Relaxed surfaces of GeZnNi2 (Fm-3m)

Miller indices refer to the conventional cell with roughly a = 5.7 Å. A slab's termination, or an adsorbate's site, needn't be the most stable one. Unless it was free, the lattice is the bulk crystal's, which may come from another functional.

A (110) slab with C added as an adsorbate (1 C, 8 Ge, 16 Ni and 8 Zn atoms), relaxed in RPBE with the first 16 atoms held:
33
Lattice="4.1524 5.8723 0 -4.1524 5.8723 0 0 0 20.2085" pbc="T T F"
Zn 0 2.936 5.53
Zn 0 8.808 5.53
Ge 0 0 5.656
Ge 0 5.872 5.656
Ni -2.076 4.478 5.877
Ni 2.076 4.478 5.877
Ni -2.076 7.266 5.877
Ni 2.076 7.266 5.877
Ni 0 1.448 7.82
Ge -2.076 2.936 7.755
Ge 2.076 2.936 7.755
Ni 0 4.424 7.82
Ni 0 7.32 7.82
Ni 0 10.297 7.82
Zn -2.076 5.872 7.893
Zn 2.076 5.872 7.893
Ge 0 0 9.882
Zn 0 2.947 9.86
Ni -2.061 4.396 9.906
Ni 2.061 4.396 9.906
Ni -2.061 7.349 9.905
Ni 2.061 7.349 9.905
Zn 0 8.798 9.86
Ge 0 5.873 9.968
Ni 0 1.433 11.818
Ni 0 10.312 11.818
Ge -2.076 2.936 12.079
Ge 2.076 2.936 12.079
Ni 0 4.109 12.14
Ni 0 7.637 12.141
Zn -2.102 5.873 12.312
Zn 2.102 5.873 12.312
C 0 5.873 12.495

A (110) slab with C added as an adsorbate (1 C, 8 Ge, 16 Ni and 8 Zn atoms), relaxed in RPBE with the first 16 atoms held:
33
Lattice="4.1524 5.8723 0 -4.1524 5.8723 0 0 0 20.2085" pbc="T T F"
Zn 0 2.936 5.53
Zn 0 8.808 5.53
Ge 0 0 5.656
Ge 0 5.872 5.656
Ni -2.076 4.478 5.877
Ni 2.076 4.478 5.877
Ni -2.076 7.266 5.877
Ni 2.076 7.266 5.877
Ni 0 1.448 7.82
Ge -2.076 2.936 7.755
Ge 2.076 2.936 7.755
Ni 0 4.424 7.82
Ni 0 7.32 7.82
Ni 0 10.297 7.82
Zn -2.076 5.872 7.893
Zn 2.076 5.872 7.893
Zn -0.007 2.953 9.847
Zn 0.007 8.825 9.847
Ge 0.007 0.019 9.884
Ge -0.007 5.892 9.884
Ni 2.076 7.334 9.906
Ni -2.076 7.413 9.893
Ni -2.076 4.394 10
Ni 2.076 4.41 9.959
Ni 0.024 1.479 11.793
Ni -0.155 4.445 11.825
Ni -0.024 7.352 11.793
Ni 0.155 10.317 11.825
C -2.076 4.339 12.012
Ge 2.076 2.976 12.099
Zn 2.076 5.693 12.223
Ge 2.076 8.283 12.368
Zn -2.076 6.244 12.591

A (110) slab with CH3 added as an adsorbate (1 C, 8 Ge, 3 H, 16 Ni and 8 Zn atoms), relaxed in RPBE with the first 16 atoms held:
36
Lattice="4.1524 5.8723 0 -4.1524 5.8723 0 0 0 20.2085" pbc="T T F"
Zn 0 2.936 5.53
Zn 0 8.808 5.53
Ge 0 0 5.656
Ge 0 5.872 5.656
Ni -2.076 4.478 5.877
Ni 2.076 4.478 5.877
Ni -2.076 7.266 5.877
Ni 2.076 7.266 5.877
Ni 0 1.448 7.82
Ge -2.076 2.936 7.755
Ge 2.076 2.936 7.755
Ni 0 4.424 7.82
Ni 0 7.32 7.82
Ni 0 10.297 7.82
Zn -2.076 5.872 7.893
Zn 2.076 5.872 7.893
Zn -0.001 2.937 9.787
Ni 2.076 4.324 9.821
Ni 2.076 7.421 9.821
Zn -0.001 8.808 9.787
Ge 0.027 5.872 9.959
Ge 4.122 5.872 9.962
Ni -2.079 4.539 10.142
Ni -2.079 7.205 10.142
Ni -0.053 1.585 11.806
Ni 0.046 4.292 11.806
Ni 0.046 7.453 11.806
Ni -0.053 10.16 11.806
Ge 2.072 2.958 12.043
Ge 2.072 8.787 12.043
Zn 2.073 5.872 12.1
Zn -2.078 5.872 12.552
C -2.072 5.872 14.574
H -1.552 4.975 14.931
H -3.107 5.872 14.939
H -1.552 6.77 14.931

A (110) slab with CH3 added as an adsorbate (1 C, 8 Ge, 3 H, 16 Ni and 8 Zn atoms), relaxed in RPBE with the first 16 atoms held:
36
Lattice="4.1524 5.8723 0 -4.1524 5.8723 0 0 0 20.2085" pbc="T T F"
Zn 0 2.936 5.53
Zn 0 8.808 5.53
Ge 0 0 5.656
Ge 0 5.872 5.656
Ni -2.076 4.478 5.877
Ni 2.076 4.478 5.877
Ni -2.076 7.266 5.877
Ni 2.076 7.266 5.877
Ni 0 1.448 7.82
Ge -2.076 2.936 7.755
Ge 2.076 2.936 7.755
Ni 0 4.424 7.82
Ni 0 7.32 7.82
Ni 0 10.297 7.82
Zn -2.076 5.872 7.893
Zn 2.076 5.872 7.893
Zn 0.145 2.923 9.797
Ni -1.919 4.413 9.938
Ni 2.234 4.384 9.902
Ge -4.013 5.85 9.946
Ge 0.146 5.869 9.94
Ni -1.894 7.362 9.878
Ni 2.212 7.363 9.867
Zn 0.155 8.883 9.898
Ni 0.217 1.514 11.795
Ni 0.235 4.287 11.815
Ni 0.233 7.409 11.82
Ge -1.846 2.917 12.02
Ge -1.862 8.781 12.025
Zn 2.246 5.869 12.133
Ni 0.284 10.373 12.144
Zn -1.778 5.894 12.167
C 0.17 10.658 14.149
H 3.283 4.895 14.492
H -3.411 5.644 14.525
H 0.582 9.729 14.565

A (110) slab (8 Ge, 16 Ni and 8 Zn atoms), relaxed in RPBE with the first 16 atoms held:
32
Lattice="4.1524 5.8723 0 -4.1524 5.8723 0 0 0 20.2085" pbc="T T F"
Zn 0 2.936 5.53
Zn 0 8.808 5.53
Ge 0 0 5.656
Ge 0 5.872 5.656
Ni -2.076 4.478 5.877
Ni 2.076 4.478 5.877
Ni -2.076 7.266 5.877
Ni 2.076 7.266 5.877
Ni 0 1.448 7.82
Ge -2.076 2.936 7.755
Ge 2.076 2.936 7.755
Ni 0 4.424 7.82
Ni 0 7.32 7.82
Ni 0 10.297 7.82
Zn -2.076 5.872 7.893
Zn 2.076 5.872 7.893
Zn -0.002 2.936 9.814
Zn -0.002 8.809 9.814
Ni -2.078 4.383 9.889
Ni 2.074 4.367 9.877
Ge 0.004 5.872 9.948
Ge 4.145 5.872 9.948
Ni -2.078 7.361 9.889
Ni 2.074 7.378 9.877
Ni -0.002 1.543 11.828
Ni -0.003 4.329 11.828
Ni -0.003 7.415 11.828
Ni -0.002 10.202 11.828
Ge 2.074 2.938 12.059
Ge 2.074 8.806 12.059
Zn -2.079 5.872 12.158
Zn 2.074 5.872 12.151
